Relaxed structures from a DFT study of these cases:
- O in place of one Ni atom 0.3 Å below the Ni/Si-terminated NiSi(111) surface; axes b < a < c
- O in place of one Ni atom 0.5 Å below the Ni/Si-terminated NiSi(111) surface; axes b < a < c
- O in place of one Ni atom 1.7 Å below the Ni/Si-terminated NiSi(111) surface; axes b < a < c
- O in place of one Ni atom 4.0 Å below the Ni/Si-terminated NiSi(111) surface; axes b < a < c

They can include metastable forms, forms that only their symmetry keeps from distorting, and reference structures, such as a clean host or a free molecule. Many lattices were held, and may come from another functional. Learned potentials proposed many of the starting structures, and made any amorphous part.

A slab (35 Ni, 1 O and 40 Si atoms), relaxed in rev-vdW-DF2 with the first 26 atoms held:
76
Lattice="10.154 0 0 -0.47 7.5943 0 0 0 24.3" pbc="T T F"
Si 8.977 0.833 5.5
Si 3.665 4.63 5.5
Ni 1.128 0.699 5.714
Ni 5.97 4.496 5.714
Si 5.958 2.223 5.849
Si 0.646 6.02 5.849
Si 3.379 1.497 5.925
Si 8.221 5.294 5.925
Ni 8.209 3.022 6.06
Ni 2.897 6.819 6.06
Si 0.36 2.887 6.274
Si 5.202 6.684 6.274
Ni 7.278 0.711 7.01
Ni 1.966 4.508 7.01
Ni 4.285 3.147 7.279
Ni 9.127 6.944 7.279
Si 1.049 0.97 8.015
Si 5.891 4.768 8.015
Ni 3.354 0.836 8.229
Ni 8.196 4.633 8.229
Si 5.605 1.635 8.44
Si 8.184 2.361 8.365
Si 0.293 5.432 8.44
Si 2.872 6.158 8.365
Ni 0.281 3.159 8.575
Ni 5.123 6.956 8.575
Si 2.586 3.021 8.774
Si 7.426 6.812 8.776
Ni 9.5 0.855 9.537
Ni 4.191 4.65 9.555
Ni 6.483 3.292 9.805
Ni 1.179 7.095 9.799
Si 3.243 1.136 10.525
Si 8.068 4.928 10.536
Ni 0.244 4.799 10.734
Ni 5.559 1 10.759
Si 7.809 1.781 10.932
Si 0.21 2.526 10.882
Si 2.505 5.581 10.938
Si 5.076 6.306 10.911
Ni 2.464 3.306 11.089
Ni 7.306 7.096 11.088
Si 4.785 3.187 11.338
Si 9.617 6.977 11.299
Ni 1.529 1.003 12.034
Ni 6.39 4.791 12.099
Ni 8.679 3.448 12.272
Ni 3.387 7.257 12.281
Si 0.147 5.077 13.034
Si 5.413 1.31 13.081
Ni 7.735 1.135 13.179
Ni 2.437 4.94 13.219
Si 9.985 1.93 13.448
Si 2.372 2.687 13.412
Si 7.188 6.5 13.441
Si 4.679 5.737 13.516
Ni 9.503 7.263 13.596
Ni 4.687 3.469 13.655
Si 1.686 7.113 13.779
Si 7.016 3.283 13.953
Ni 8.54 4.992 14.425
Ni 3.684 1.213 14.567
Ni 0.656 3.601 14.839
Ni 5.481 7.451 14.803
Si 7.606 1.169 15.578
Si 2.207 5.182 15.612
Ni 9.896 1.358 15.734
Ni 4.715 5.212 15.799
Si 4.105 3.105 15.948
Si 9.196 6.705 15.924
Si 1.929 2.048 16.013
Si 8.683 3.313 15.978
Ni 1.322 7.359 15.963
Si 3.629 7.181 16.221
Si 7.059 5.327 16.292
O 7.827 4.067 17.217

A slab (35 Ni, 1 O and 40 Si atoms), relaxed in rev-vdW-DF2 with the first 26 atoms held:
76
Lattice="10.154 0 0 -0.47 7.5943 0 0 0 24.3" pbc="T T F"
Si 8.977 0.833 5.5
Si 3.665 4.63 5.5
Ni 1.128 0.699 5.714
Ni 5.97 4.496 5.714
Si 5.958 2.223 5.849
Si 0.646 6.02 5.849
Si 3.379 1.497 5.925
Si 8.221 5.294 5.925
Ni 8.209 3.022 6.06
Ni 2.897 6.819 6.06
Si 0.36 2.887 6.274
Si 5.202 6.684 6.274
Ni 7.278 0.711 7.01
Ni 1.966 4.508 7.01
Ni 4.285 3.147 7.279
Ni 9.127 6.944 7.279
Si 1.049 0.97 8.015
Si 5.891 4.768 8.015
Ni 3.354 0.836 8.229
Ni 8.196 4.633 8.229
Si 5.605 1.635 8.44
Si 8.184 2.361 8.365
Si 0.293 5.432 8.44
Si 2.872 6.158 8.365
Ni 0.281 3.159 8.575
Ni 5.123 6.956 8.575
Si 2.585 3.03 8.775
Si 7.432 6.817 8.781
Ni 9.503 0.857 9.557
Ni 4.197 4.653 9.561
Ni 6.501 3.289 9.806
Ni 1.199 7.091 9.806
Si 3.256 1.154 10.511
Si 8.099 4.919 10.52
Ni 5.573 1.013 10.742
Ni 0.26 4.8 10.757
Si 0.229 2.53 10.881
Si 5.077 6.339 10.871
Si 7.809 1.776 11.006
Si 2.506 5.576 10.979
Ni 2.484 3.314 11.097
Ni 7.341 7.092 11.103
Si 4.798 3.176 11.335
Si 9.65 6.964 11.301
Ni 1.558 1.02 12.031
Ni 6.387 4.818 12.022
Ni 8.699 3.469 12.296
Ni 3.38 7.278 12.261
Si 5.475 1.294 13.072
Si 0.162 5.084 13.09
Ni 7.79 1.18 13.316
Ni 2.485 4.961 13.307
Si 10.025 1.924 13.426
Si 2.399 2.693 13.415
Si 4.709 5.753 13.379
Si 7.269 6.487 13.441
Ni 4.701 3.459 13.647
Ni 9.487 7.25 13.574
Si 6.986 3.376 13.849
Si 1.671 7.141 13.809
Ni 3.716 1.187 14.506
Ni 8.586 4.947 14.645
Ni 0.729 3.586 14.841
Ni 5.532 7.393 14.817
Ni -0.011 1.251 15.614
Ni 4.483 5.176 15.563
Si 8.693 2.933 15.702
Si 2.118 5.228 15.676
Si 6.716 5.647 15.825
Si 9.636 6.572 15.86
Si 6.801 1.523 15.986
Si 4.332 3.014 15.992
Si 2.082 2.141 16.082
Ni 1.526 7.463 16.05
Si 3.708 7.17 16.215
O 5.632 2.376 16.863

A slab (35 Ni, 1 O and 40 Si atoms), relaxed in rev-vdW-DF2 with the first 26 atoms held:
76
Lattice="10.154 0 0 -0.47 7.5943 0 0 0 24.3" pbc="T T F"
Si 8.977 0.833 5.5
Si 3.665 4.63 5.5
Ni 1.128 0.699 5.714
Ni 5.97 4.496 5.714
Si 5.958 2.223 5.849
Si 0.646 6.02 5.849
Si 3.379 1.497 5.925
Si 8.221 5.294 5.925
Ni 8.209 3.022 6.06
Ni 2.897 6.819 6.06
Si 0.36 2.887 6.274
Si 5.202 6.684 6.274
Ni 7.278 0.711 7.01
Ni 1.966 4.508 7.01
Ni 4.285 3.147 7.279
Ni 9.127 6.944 7.279
Si 1.049 0.97 8.015
Si 5.891 4.768 8.015
Ni 3.354 0.836 8.229
Ni 8.196 4.633 8.229
Si 5.605 1.635 8.44
Si 8.184 2.361 8.365
Si 0.293 5.432 8.44
Si 2.872 6.158 8.365
Ni 0.281 3.159 8.575
Ni 5.123 6.956 8.575
Si 2.585 3.023 8.774
Si 7.428 6.82 8.777
Ni 4.194 4.651 9.547
Ni 9.504 0.852 9.554
Ni 6.5 3.295 9.8
Ni 1.178 7.094 9.802
Si 3.235 1.142 10.517
Si 8.095 4.935 10.524
Ni 5.556 1.003 10.735
Ni 0.26 4.805 10.762
Si 0.213 2.526 10.905
Si 2.509 5.579 10.934
Si 5.062 6.326 10.885
Si 7.808 1.769 10.962
Ni 2.473 3.303 11.09
Ni 7.312 7.099 11.097
Si 4.792 3.179 11.306
Si 9.631 6.982 11.335
Ni 1.535 1.02 12.038
Ni 6.38 4.824 12.033
Ni 8.69 3.446 12.261
Ni 3.379 7.266 12.267
Si 5.445 1.283 13.052
Si 0.122 5.107 13.082
Ni 2.42 4.937 13.208
Ni 7.741 1.16 13.276
Si 2.393 2.671 13.428
Si 7.269 6.486 13.417
Si 10.006 1.949 13.508
Si 4.663 5.746 13.474
Ni 4.667 3.474 13.591
Ni 9.512 7.285 13.665
Si 6.978 3.338 13.767
Si 1.69 7.127 13.784
Ni 8.546 4.9 14.484
Ni 3.757 1.201 14.568
Ni 5.549 7.411 14.834
Ni 0.728 3.599 14.889
Si 2.276 5.208 15.596
Si 7.067 1.53 15.727
Ni 4.666 5.23 15.731
Si 2.095 2.125 16.016
Si 4.503 3.025 15.975
Ni 6.77 3.734 15.984
Si 7.053 6.025 15.952
Ni 1.362 7.465 15.956
Si 9.184 7.452 15.981
Si 9.049 3.261 16.179
Si 3.638 7.191 16.266
O 8.752 1.417 16.375

A slab (35 Ni, 1 O and 40 Si atoms), relaxed in rev-vdW-DF2 with the first 26 atoms held:
76
Lattice="10.154 0 0 -0.47 7.5943 0 0 0 24.3" pbc="T T F"
Si 8.977 0.833 5.5
Si 3.665 4.63 5.5
Ni 1.128 0.699 5.714
Ni 5.97 4.496 5.714
Si 5.958 2.223 5.849
Si 0.646 6.02 5.849
Si 3.379 1.497 5.925
Si 8.221 5.294 5.925
Ni 8.209 3.022 6.06
Ni 2.897 6.819 6.06
Si 0.36 2.887 6.274
Si 5.202 6.684 6.274
Ni 7.278 0.711 7.01
Ni 1.966 4.508 7.01
Ni 4.285 3.147 7.279
Ni 9.127 6.944 7.279
Si 1.049 0.97 8.015
Si 5.891 4.768 8.015
Ni 3.354 0.836 8.229
Ni 8.196 4.633 8.229
Si 5.605 1.635 8.44
Si 8.184 2.361 8.365
Si 0.293 5.432 8.44
Si 2.872 6.158 8.365
Ni 0.281 3.159 8.575
Ni 5.123 6.956 8.575
Si 2.587 3.025 8.78
Si 7.428 6.821 8.773
Ni 9.504 0.862 9.546
Ni 4.196 4.655 9.559
Ni 6.502 3.293 9.799
Ni 1.188 7.094 9.799
Si 3.237 1.139 10.53
Si 8.091 4.933 10.518
Ni 5.562 1.008 10.741
Ni 0.26 4.796 10.758
Si 0.217 2.522 10.918
Si 5.06 6.335 10.884
Si 7.816 1.785 10.971
Si 2.505 5.575 10.952
Ni 2.471 3.3 11.102
Ni 7.312 7.11 11.089
Si 4.791 3.169 11.312
Si 9.631 6.967 11.277
Ni 6.373 4.815 12.017
Ni 1.535 1.024 12.06
Ni 8.695 3.482 12.283
Ni 3.38 7.259 12.283
Si 5.464 1.291 13.063
Si 0.123 5.104 13.094
Ni 2.427 4.938 13.238
Ni 7.763 1.173 13.299
Si 2.393 2.674 13.441
Si 7.279 6.49 13.38
Si 4.675 5.722 13.453
Ni 9.51 7.304 13.53
Si 9.983 1.969 13.572
Ni 4.683 3.449 13.6
Si 7.026 3.389 13.804
Si 1.678 7.13 13.813
Ni 3.755 1.169 14.555
Ni 8.644 5.167 14.702
Ni 5.545 7.383 14.825
Ni 0.707 3.621 14.923
Si 2.25 5.201 15.631
Si 7.392 1.332 15.721
Ni 4.609 5.096 15.684
Si 9.439 7.224 15.847
Si 6.778 5.79 15.875
Si 2.056 2.112 16.021
Si 4.507 2.883 15.969
Ni 6.764 3.519 16.02
Ni 1.525 7.456 16.027
Si 9.063 3.588 16.314
Si 3.75 7.15 16.282
O 8.8 0.754 16.494

A slab (35 Ni, 1 O and 40 Si atoms), relaxed in rev-vdW-DF2 with the first 26 atoms held:
76
Lattice="10.154 0 0 -0.47 7.5943 0 0 0 24.3" pbc="T T F"
Si 8.977 0.833 5.5
Si 3.665 4.63 5.5
Ni 1.128 0.699 5.714
Ni 5.97 4.496 5.714
Si 5.958 2.223 5.849
Si 0.646 6.02 5.849
Si 3.379 1.497 5.925
Si 8.221 5.294 5.925
Ni 8.209 3.022 6.06
Ni 2.897 6.819 6.06
Si 0.36 2.887 6.274
Si 5.202 6.684 6.274
Ni 7.278 0.711 7.01
Ni 1.966 4.508 7.01
Ni 4.285 3.147 7.279
Ni 9.127 6.944 7.279
Si 1.049 0.97 8.015
Si 5.891 4.768 8.015
Ni 3.354 0.836 8.229
Ni 8.196 4.633 8.229
Si 5.605 1.635 8.44
Si 8.184 2.361 8.365
Si 0.293 5.432 8.44
Si 2.872 6.158 8.365
Ni 0.281 3.159 8.575
Ni 5.123 6.956 8.575
Si 2.582 3.021 8.774
Si 7.427 6.821 8.771
Ni 4.191 4.64 9.541
Ni 9.504 0.855 9.552
Ni 6.483 3.293 9.806
Ni 1.187 7.094 9.81
Si 3.247 1.15 10.52
Si 8.074 4.946 10.519
Ni 0.239 4.797 10.733
Ni 5.567 1.021 10.805
Si 7.81 1.782 10.937
Si 0.216 2.523 10.899
Si 2.491 5.547 10.936
Si 5.057 6.331 10.867
Ni 2.457 3.289 11.094
Ni 7.305 7.104 11.088
Si 4.778 3.184 11.325
Si 9.634 6.976 11.323
Ni 6.364 4.83 12.039
Ni 1.549 1.033 12.065
Ni 8.68 3.471 12.249
Ni 3.365 7.255 12.22
Si 0.158 5.035 13.072
Ni 7.66 1.163 13.197
Si 5.25 1.288 13.226
Ni 2.471 4.918 13.234
Si 4.686 5.804 13.45
Si 7.256 6.495 13.404
Si 9.941 1.963 13.491
Si 2.53 2.614 13.461
Ni 4.677 3.505 13.612
Ni 9.518 7.266 13.607
Si 1.67 7.075 13.707
Si 6.998 3.34 13.77
Ni 8.575 4.982 14.527
Ni 0.775 3.603 14.884
Ni 5.596 7.466 14.861
Si 7.571 1.463 15.598
Ni 9.935 1.392 15.732
Si 2.241 5.186 15.699
Ni 4.648 5.303 15.706
Si 2.073 1.925 15.795
Si 4.703 3.123 15.915
Ni 1.304 7.319 15.876
Si 3.56 7.271 15.914
Ni 6.829 3.688 15.988
Si 6.947 5.963 16
Si 9.256 6.755 16.002
Si 9.08 3.425 16.279
O 3.459 2.361 16.699

A slab (35 Ni, 1 O and 40 Si atoms), relaxed in rev-vdW-DF2 with the first 26 atoms held:
76
Lattice="10.154 0 0 -0.47 7.5943 0 0 0 24.3" pbc="T T F"
Si 8.977 0.833 5.5
Si 3.665 4.63 5.5
Ni 1.128 0.699 5.714
Ni 5.97 4.496 5.714
Si 5.958 2.223 5.849
Si 0.646 6.02 5.849
Si 3.379 1.497 5.925
Si 8.221 5.294 5.925
Ni 8.209 3.022 6.06
Ni 2.897 6.819 6.06
Si 0.36 2.887 6.274
Si 5.202 6.684 6.274
Ni 7.278 0.711 7.01
Ni 1.966 4.508 7.01
Ni 4.285 3.147 7.279
Ni 9.127 6.944 7.279
Si 1.049 0.97 8.015
Si 5.891 4.768 8.015
Ni 3.354 0.836 8.229
Ni 8.196 4.633 8.229
Si 5.605 1.635 8.44
Si 8.184 2.361 8.365
Si 0.293 5.432 8.44
Si 2.872 6.158 8.365
Ni 0.281 3.159 8.575
Ni 5.123 6.956 8.575
Si 2.583 3.025 8.786
Si 7.426 6.818 8.768
Ni 9.509 0.851 9.549
Ni 4.186 4.645 9.549
Ni 6.49 3.299 9.799
Ni 1.189 7.093 9.814
Si 3.239 1.138 10.534
Si 8.075 4.945 10.516
Ni 5.561 1.006 10.744
Ni 0.244 4.8 10.738
Si 7.819 1.779 10.911
Si 0.233 2.524 10.892
Si 5.044 6.327 10.878
Si 2.487 5.551 10.982
Ni 2.466 3.293 11.121
Ni 7.307 7.094 11.082
Si 4.783 3.182 11.318
Si 9.637 6.977 11.325
Ni 6.354 4.824 12.036
Ni 1.554 1.034 12.086
Ni 8.689 3.47 12.239
Ni 3.362 7.244 12.279
Ni 7.677 1.131 13.144
Si 5.319 1.275 13.065
Si 0.152 5.065 13.078
Ni 2.47 4.928 13.336
Si 7.241 6.478 13.409
Si 9.915 1.931 13.469
Si 2.507 2.629 13.495
Si 4.679 5.772 13.477
Ni 4.698 3.457 13.622
Ni 9.502 7.259 13.605
Si 7.001 3.292 13.729
Si 1.673 7.143 13.794
Ni 8.533 4.967 14.513
Ni 0.624 3.582 14.833
Ni 5.625 7.435 14.816
Si 7.639 1.399 15.533
Ni 9.89 1.384 15.729
Si 2.008 5.153 15.713
Ni 4.437 5.189 15.687
Si 4.356 2.69 15.804
Si 2.006 2.029 15.859
Ni 6.595 3.564 15.877
Si 6.807 5.832 16.013
Si 9.147 6.739 16
Ni 1.224 7.363 15.953
O 4.816 0.987 16.106
Si 3.42 7.162 16.157
Si 8.896 3.422 16.261

A slab (35 Ni, 1 O and 40 Si atoms), relaxed in rev-vdW-DF2 with the first 26 atoms held:
76
Lattice="10.154 0 0 -0.47 7.5943 0 0 0 24.3" pbc="T T F"
Si 8.977 0.833 5.5
Si 3.665 4.63 5.5
Ni 1.128 0.699 5.714
Ni 5.97 4.496 5.714
Si 5.958 2.223 5.849
Si 0.646 6.02 5.849
Si 3.379 1.497 5.925
Si 8.221 5.294 5.925
Ni 8.209 3.022 6.06
Ni 2.897 6.819 6.06
Si 0.36 2.887 6.274
Si 5.202 6.684 6.274
Ni 7.278 0.711 7.01
Ni 1.966 4.508 7.01
Ni 4.285 3.147 7.279
Ni 9.127 6.944 7.279
Si 1.049 0.97 8.015
Si 5.891 4.768 8.015
Ni 3.354 0.836 8.229
Ni 8.196 4.633 8.229
Si 5.605 1.635 8.44
Si 8.184 2.361 8.365
Si 0.293 5.432 8.44
Si 2.872 6.158 8.365
Ni 0.281 3.159 8.575
Ni 5.123 6.956 8.575
Si 2.602 3.033 8.775
Si 7.421 6.799 8.793
Ni 9.479 0.833 9.507
Ni 4.201 4.642 9.56
Ni 1.179 7.1 9.789
Ni 6.55 3.271 9.854
Si 3.232 1.126 10.52
Si 8.086 4.924 10.559
Ni 5.535 0.987 10.749
Si 0.383 2.499 10.732
Ni 0.271 4.856 10.722
Si 2.497 5.575 10.932
Si 5.021 6.332 10.895
Si 7.775 1.772 11.092
Ni 2.476 3.304 11.125
Ni 7.294 7.105 11.13
Si 4.784 3.139 11.305
Si 9.605 6.966 11.286
O 9.187 2.58 11.873
Ni 1.527 0.982 12.04
Ni 6.305 4.781 12.004
Ni 3.305 7.239 12.278
Si 5.293 1.263 13.095
Si -0.019 5.07 13.053
Ni 2.322 4.912 13.218
Ni 7.533 1.02 13.394
Si 9.775 1.893 13.428
Si 2.202 2.668 13.426
Si 4.559 5.683 13.434
Si 7.093 6.372 13.428
Ni 4.523 3.419 13.578
Ni 9.348 7.234 13.561
Si 6.926 3.28 13.704
Si 1.531 7.042 13.752
Ni 3.508 1.13 14.496
Ni 8.411 4.944 14.573
Ni 0.475 3.551 14.777
Ni 5.344 7.333 14.856
Si 1.964 5.138 15.614
Ni 9.642 1.333 15.652
Si 7.252 1.353 15.688
Ni 4.352 5.116 15.653
Si 4.227 2.886 15.91
Ni 6.425 3.559 15.907
Si 9.081 6.713 15.949
Ni 1.128 7.382 15.926
Si 1.814 2.061 15.984
Si 6.654 5.83 16.014
Si 8.709 3.329 16.212
Si 3.392 7.111 16.199
